Relaxed surfaces of Y2AlLiB8 (Amm2)

Miller indices refer to the conventional cell with roughly a = 3.5 Å, b = 9.4 Å, c = 7.3 Å. A slab's termination, or an adsorbate's site, needn't be the most stable one. Unless it was free, the lattice is the bulk crystal's, which may come from another functional.

A (111) slab (4 Al, 32 B, 4 Li and 8 Y atoms), relaxed in PBEsol with the first 16 atoms held:
48
Lattice="5.9286 0 0 1.4424 6.723 0 0 0 26.8903" pbc="T T F"
B 4.239 6.363 11.896
B 6.084 6.389 11.881
Al 0.761 2.774 12.034
Y 3.703 2.124 12.428
B 6.59 4.976 12.737
B 3.761 4.839 12.82
B 2.175 4.21 13.2
B 5.241 4.076 13.282
Y 0.782 0.175 13.608
Li 5.132 6.286 13.979
B 1.7 2.647 14.147
B 5.741 2.633 14.155
B 2.797 1.445 14.876
B 4.642 1.47 14.86
Al 6.69 4.579 15.013
Y 3.703 3.929 15.407
Y 2.224 3.426 7.724
Li 5.148 2.678 8.028
B 1.362 5.704 8.311
B 3.042 5.679 8.337
B 6.069 4.588 8.738
B 4.245 4.55 8.776
Al 0.773 0.878 9.091
Y 3.715 0.229 9.452
B 6.591 3.121 9.631
B 3.759 2.953 9.731
B 2.184 2.368 10.141
B 5.236 2.258 10.25
Y 2.232 5.064 10.72
Li 5.126 4.459 10.953
B 1.706 0.85 11.18
B 5.735 0.844 11.194
B 5.151 0.038 15.719
B 3.761 6.658 15.842
B 2.181 6.005 16.183
B 5.232 5.876 16.316
Y 0.76 2.021 16.553
Li 3.688 1.353 16.893
B 1.696 4.465 17.211
B 5.731 4.441 17.27
B 2.775 3.316 17.903
B 4.576 3.293 17.893
Al 6.772 6.35 17.951
Y 3.697 5.84 18.374
B 2.113 1.842 18.78
B 5.217 1.894 18.813
B 3.649 2.291 18.947
B 0.666 1.128 19.002

A (111) slab (8 Al, 64 B, 8 Li and 16 Y atoms), relaxed in PBEsol with the first 34 atoms held:
96
Lattice="5.9286 0 0 2.8848 13.4461 0 0 0 27.2166" pbc="T T F"
B 4.239 6.363 11.896
B 6.084 6.389 11.881
B 5.682 13.086 11.896
B 7.527 13.112 11.881
Al 0.761 2.774 12.034
Al 2.204 9.497 12.034
Y 3.703 2.124 12.428
Y 5.146 8.847 12.428
B 6.59 4.976 12.737
B 8.032 11.699 12.737
B 3.761 4.839 12.82
B 5.204 11.562 12.82
B 2.175 4.21 13.2
B 3.617 10.933 13.2
B 5.241 4.076 13.282
B 6.683 10.799 13.282
Y 0.782 0.175 13.608
Y 2.225 6.898 13.608
Li 5.132 6.286 13.979
Li 6.575 13.009 13.979
B 1.7 2.647 14.147
B 3.143 9.37 14.147
B 5.741 2.633 14.155
B 7.183 9.357 14.155
B 2.797 1.445 14.876
B 4.642 1.47 14.86
B 4.239 8.168 14.876
B 6.084 8.193 14.86
Al 6.69 4.579 15.013
Al 8.132 11.302 15.013
Y 3.703 3.929 15.407
Y 5.146 10.652 15.407
B 5.147 0.057 15.716
B 6.59 6.78 15.716
Y 3.654 10.178 7.737
Li 5.104 2.832 7.888
Li 6.603 9.439 8.04
B 1.38 5.448 8.317
B 2.987 5.528 8.33
B 2.811 12.448 8.331
B 4.469 12.424 8.361
B 5.689 11.298 8.786
B 7.506 11.341 8.77
B 4.239 4.567 8.914
B 5.993 4.612 8.855
Al 0.77 0.913 9.131
Al 2.217 7.627 9.091
Y 3.709 0.253 9.468
Y 5.139 6.954 9.453
B 0.702 3.146 9.615
B 5.2 9.678 9.716
B 8.036 9.884 9.674
B 3.741 3.006 9.759
B 2.183 2.396 10.136
B 3.622 9.103 10.146
B 5.239 2.268 10.194
B 6.68 8.977 10.233
Y 2.234 5.05 10.726
Y 3.678 11.795 10.733
Li 5.124 4.455 10.991
Li 6.568 11.187 10.955
B 5.732 0.844 11.182
B 1.706 0.861 11.193
B 3.147 7.564 11.164
B 7.178 7.559 11.174
B 3.762 6.659 15.83
B 5.198 13.381 15.83
B 2.186 6.015 16.175
B 3.615 12.749 16.207
B 5.24 5.892 16.316
B 6.677 12.613 16.307
Y 2.212 8.732 16.528
Y 0.768 2.028 16.575
Li 3.692 1.367 16.898
Li 5.131 8.078 16.895
B 1.71 4.488 17.211
B 5.741 4.463 17.249
B 3.137 11.203 17.194
B 7.149 11.167 17.211
B 2.794 3.338 17.896
B 4.601 3.309 17.869
Al 6.778 6.375 17.941
B 4.191 10.044 17.913
B 6.047 10.016 17.913
Al 8.191 13.109 18.05
Y 3.696 5.855 18.363
Y 5.138 12.595 18.357
B 2.144 1.888 18.799
B 5.26 1.989 18.832
B 6.609 8.526 18.755
B 3.553 8.565 18.783
B 5.086 8.965 18.911
B 0.7 1.212 19.029
B 3.685 2.333 18.959
B 2.123 7.877 19.036
Y 8.05 10.409 19.529

A (120) slab (8 Al, 64 B, 8 Li and 16 Y atoms), relaxed in PBEsol:
96
Lattice="7.2934 0 0 0 11.6587 0 0 0 26.4717" pbc="T T F"
Li 6.005 11.607 7.438
Al 1.341 0.045 7.648
B 0.067 1.727 8.316
B 1.662 2.199 8.295
B 3.759 7.528 8.449
B 5.285 8.01 8.356
B 5.76 1.827 8.492
B 2.274 6.932 8.657
Y 0.018 4.255 8.78
Y 3.638 10.076 8.78
B 4.491 0.899 8.991
B 2.756 0.996 9.013
B 0.743 6.692 9.145
B 6.365 6.8 9.078
Y 3.65 3.471 9.313
Y 7.289 9.273 9.26
B 7.23 0.316 9.417
B 3.603 6.135 9.49
B 5.649 11.417 9.806
B 1.989 5.641 9.883
B 5.216 5.614 9.873
B 1.58 11.475 9.899
Al 1.24 2.047 10.492
Al 4.88 7.873 10.5
Li 5.991 2.068 10.581
Li 2.325 7.921 10.559
B 1.629 4.277 10.915
B 5.633 4.263 10.917
B 1.967 10.099 10.909
B 5.256 10.123 10.914
B 7.263 3.797 11.308
B 3.605 9.631 11.307
Y 3.639 0.572 11.543
Y 7.253 6.394 11.58
B 2.767 3.102 11.829
B 4.534 3.093 11.837
B 0.871 8.937 11.822
B 6.395 8.949 11.834
Y 3.651 5.627 12.15
Y 7.289 11.464 12.102
B 3.602 8.262 12.341
B 7.27 2.436 12.359
B 1.615 1.928 12.743
B 5.65 1.935 12.729
B 1.987 7.763 12.716
B 5.243 7.755 12.746
Al 1.226 4.16 13.242
Li 2.335 10.001 13.22
Al 4.873 9.994 13.229
Li 5.981 4.153 13.252
B 2.004 0.56 13.743
B 5.262 0.567 13.729
B 1.597 6.399 13.726
B 5.634 6.391 13.756
B 3.623 0.059 14.113
B 7.248 5.891 14.131
Y 0.004 8.527 14.322
Y 3.642 2.69 14.37
B 2.748 5.204 14.638
B 0.887 11.061 14.635
B 6.414 11.052 14.642
B 4.518 5.217 14.65
Y 7.286 1.923 14.929
Y 3.607 7.76 14.892
B 7.251 4.523 15.165
B 3.617 10.356 15.164
B 1.609 4.031 15.558
B 5.614 4.054 15.563
B 1.987 9.891 15.555
B 5.276 9.876 15.557
Li 2.345 0.427 15.891
Li 5.972 6.233 15.912
Al 4.887 0.448 15.979
Al 1.233 6.281 15.972
B 5.227 2.679 16.573
B 1.569 8.539 16.599
B 5.636 8.513 16.589
B 2.003 2.737 16.665
B 7.249 8.019 16.982
B 3.584 2.179 17.055
Y 3.642 4.88 17.212
Y 0.003 10.683 17.158
B 4.389 7.462 17.327
B 2.718 7.354 17.394
B 6.403 1.499 17.458
B 0.845 1.596 17.48
Y 7.284 4.077 17.691
Y 3.665 9.899 17.692
B 5.921 7.221 17.815
B 2.113 0.668 17.98
B 0.113 6.625 18.023
B 1.638 6.144 18.115
B 5.309 0.296 18.177
B 3.714 0.768 18.156
Al 4.988 2.45 18.823
Li 2.358 2.547 19.033

A (131) slab (5 Al, 40 B, 5 Li and 10 Y atoms), relaxed in PBEsol with the first 24 atoms held:
60
Lattice="6.876 0 0 -2.1038 7.8038 0 0 0 25.2407" pbc="T T F"
Y 4.203 0.834 10.628
B -0.054 1.476 10.693
Al -0.927 5.111 10.795
B 4.249 3.522 10.867
B -0.131 7.28 10.912
B 1.174 6.102 10.952
B 6.41 0.326 12.076
B -1.294 6.966 12.127
Li 1.598 1.342 12.24
B 3.301 2.896 12.197
B 0.765 4.917 12.365
Y 3.374 5.574 12.423
Y 5.968 2.865 12.841
B 1.711 3.506 12.906
Al 0.837 7.141 13.008
B 3.737 1.506 13.125
B -0.863 5.552 13.08
B 5.042 0.328 13.165
B 2.574 1.192 14.34
B 1.298 2.357 14.289
B 5.065 4.927 14.41
Li 3.363 3.372 14.453
B 2.529 6.948 14.578
Y -1.738 7.604 14.636
Li 2.75 4.994 7.573
B 1.976 2.829 7.792
B 0.759 3.777 7.822
B 4.051 0.797 8.107
Y -0.198 1.413 8.059
B 4.225 6.446 8.218
B 2.796 7.223 8.42
B 2.496 1.41 8.542
Al 4.164 2.972 8.528
B 4.965 5.072 8.509
Y 0.257 6.569 8.454
B -0.643 3.966 8.657
B 3.808 4.948 9.821
B 2.48 6.033 9.801
B 1.514 0.829 9.935
B 5.873 2.873 10.168
Y 1.62 3.524 10.24
Li 4.609 7.16 10.171
Y 0.854 4.904 14.983
B 3.484 5.552 15.133
Al 4.725 1.377 15.172
B -0.039 2.404 15.345
B 5.52 3.56 15.347
B 0.903 7.6 15.339
B 3.103 4.415 16.553
B 4.376 3.266 16.665
Li 5.136 5.441 16.682
B -0.083 7.008 16.776
B 6.451 1.232 16.902
Y 2.239 1.906 16.871
B -1.513 7.774 17.124
Al -0.369 3.419 17.34
Y 2.596 6.994 17.266
B 4.86 1.804 17.372
B 1.662 4.565 17.423
B 0.451 5.555 17.461

A (122) slab (5 Al, 40 B, 5 Li and 10 Y atoms), relaxed in PBEsol with the first 24 atoms held:
60
Lattice="5.9286 0 0 1.4424 9.0329 0 0 0 25.2534" pbc="T T F"
Y 3.703 4.267 10.634
B 2.175 6.491 10.675
Li 5.132 8.708 10.726
B 5.241 6.391 10.797
B 4.642 1.766 10.928
B 2.797 1.747 10.951
B 1.7 5.328 12.085
B 5.741 5.318 12.097
B 5.147 0.714 12.202
B 2.319 0.612 12.326
Al 6.69 7.437 12.265
Y 0.782 2.817 12.391
B 0.733 0.144 12.892
Li 3.69 2.361 12.943
Y 3.703 6.953 12.851
B 3.798 0.044 13.014
B 4.642 4.452 13.146
B 2.797 4.433 13.169
B 1.7 8.014 14.302
B 5.741 8.004 14.314
B 5.147 3.4 14.42
Al 5.247 1.09 14.482
B 2.319 3.298 14.543
Y 6.711 5.503 14.608
B 3.01 8.893 7.847
B 7.323 8.899 7.825
Al 0.747 1.994 7.913
B 0.731 4.331 7.853
Y 2.233 6.424 7.965
B 3.722 4.028 8.12
Li 5.16 5.954 8.338
Y 3.717 1.456 8.436
B 2.182 3.692 8.373
B 5.255 3.658 8.425
B 6.055 8.067 8.605
B 4.257 8.043 8.664
B 1.677 2.592 9.902
B 5.756 2.594 9.89
B 6.584 7.029 9.933
Al 6.678 4.749 10.09
B 3.762 6.919 10.088
Y 0.797 0.113 10.274
Y 2.258 0.626 15.018
B 0.731 2.846 15.093
Li 3.698 5.032 15.068
B 3.805 2.73 15.243
B 2.82 7.195 15.435
B 4.636 7.212 15.418
B 4.339 1.699 16.609
B 6.164 1.732 16.581
B 5.175 6.176 16.74
Al 5.242 3.846 16.765
B 2.285 6.054 16.811
Y 6.709 8.252 16.82
B 6.67 5.613 17.138
B 3.776 5.448 17.176
Y 2.238 3.41 17.253
B 1.495 0.97 17.413
B 3.054 0.99 17.425
Li 3.727 7.715 17.53

A (102) slab (5 Al, 40 B, 5 Li and 10 Y atoms), relaxed in PBEsol with the first 23 atoms held:
60
Lattice="6.876 0 0 0.5206 6.8563 0 0 0 27.6372" pbc="T T F"
Al 2.76 2.558 11.661
B 1.792 0.494 12.051
B 0.629 1.749 12.051
Li 7.05 6.535 12.431
B 5.397 5.003 12.687
B 3.097 0.827 13.181
B 1.059 3.025 13.181
Y 5.297 2.384 13.325
Y 2.778 5.101 13.325
B 6.988 4.469 13.455
B 4.985 6.63 13.455
B 2.688 2.491 13.975
Al 0.996 0.923 14.18
B 5.74 0.114 14.569
B 0.548 5.715 14.569
Li 5.285 4.899 14.95
B 3.633 3.368 15.206
B 6.171 1.39 15.7
B 1.853 6.048 15.7
Y 3.532 0.749 15.843
Y 1.014 3.466 15.843
B 5.224 2.834 15.974
B 3.221 4.994 15.974
B 2.206 2.045 8.227
B 3.357 0.875 8.319
Y 5.893 1.608 8.344
B 1.126 3.281 8.319
B 6.692 4.245 8.3
Y 2.05 5.754 8.344
B 4.74 6.352 8.3
B 6.304 5.844 8.834
Al 4.603 4.266 9.041
B 3.631 2.185 9.388
B 2.453 3.455 9.388
Li 1.397 1.295 10.037
B 7.226 6.698 10.112
B 4.855 2.49 10.636
B 2.85 4.652 10.636
Y 7.074 4.05 10.845
Y 4.574 6.747 10.845
B 6.239 1.439 10.903
B 1.907 6.112 10.903
B 4.463 4.137 11.413
B 0.929 0.861 16.522
Al 6.624 6.14 16.626
B 5.658 4.073 17.075
B 4.49 5.333 17.075
Li 3.52 3.263 17.404
B 1.862 1.726 17.831
B 6.954 4.403 18.245
B 4.917 6.6 18.245
Y 6.089 1.759 18.361
Y 2.215 5.939 18.361
B 3.498 1.184 18.538
B 1.445 3.398 18.538
B 6.49 6.016 18.825
Al 4.881 4.524 19.156
B 3.94 2.561 19.462
B 2.852 3.734 19.462
Li 2.001 1.855 20.163

A (100) slab (6 Al, 48 B, 6 Li and 12 Y atoms), relaxed in PBEsol:
72
Lattice="5.9286 0 0 2.8848 11.5009 0 0 0 25.749" pbc="T T F"
Li 6.619 6.509 7.744
Al 3.638 10.623 7.749
Y 3.662 7.492 7.816
Y 6.592 9.872 7.765
B 5.688 7.919 9.266
B 7.526 7.944 9.257
B 2.701 9.309 9.345
B 3.758 0.399 9.389
B 0.66 0.57 9.413
B 3.617 5.398 9.384
B 5.197 6.115 9.353
B 2.116 6.273 9.354
B 4.581 9.329 9.362
B 8.127 11.003 9.383
B 5.06 11.16 9.385
B 4.247 2.161 9.453
B 6.069 2.208 9.498
B 1.282 3.558 9.532
B 3.1 3.577 9.48
B 6.691 5.232 9.455
Y 5.135 4.019 11.028
Y 2.23 1.736 11.051
Al 2.208 4.796 11.14
Li 6.574 6.791 11.116
Al 3.644 10.522 11.138
Li 5.124 0.994 11.154
Y 3.666 7.492 11.191
Y 6.59 9.752 11.173
B 3.76 0.382 12.871
B 0.657 0.544 12.861
B 4.235 2.166 12.885
B 6.088 2.198 12.874
B 1.254 3.557 12.883
B 3.139 3.572 12.878
B 6.68 5.241 12.871
B 3.615 5.397 12.878
B 5.203 6.133 12.878
B 2.1 6.294 12.888
B 5.678 7.916 12.864
B 7.53 7.948 12.875
B 2.696 9.308 12.866
B 4.581 9.323 12.871
B 8.122 10.991 12.878
B 5.058 11.148 12.871
Li 5.132 1.04 14.633
Y 2.224 1.742 14.558
Y 5.147 4.001 14.576
Al 2.201 4.772 14.611
Li 6.567 6.745 14.595
Al 3.651 10.546 14.609
Y 3.673 7.486 14.698
Y 6.578 9.77 14.721
B 2.725 9.309 16.217
B 2.102 6.321 16.336
B 5.69 7.911 16.296
B 7.511 7.958 16.251
B 4.542 9.328 16.269
B 8.133 10.982 16.294
B 3.755 0.364 16.396
B 0.674 0.522 16.395
B 1.258 3.558 16.404
B 3.139 3.578 16.387
B 6.684 5.253 16.366
B 3.618 5.409 16.364
B 5.2 6.15 16.36
B 5.059 11.149 16.365
B 4.245 2.168 16.483
B 6.084 2.194 16.492
Y 2.219 1.742 17.933
Li 5.176 0.758 18.005
Y 5.15 4.121 17.984
Al 2.196 4.872 18
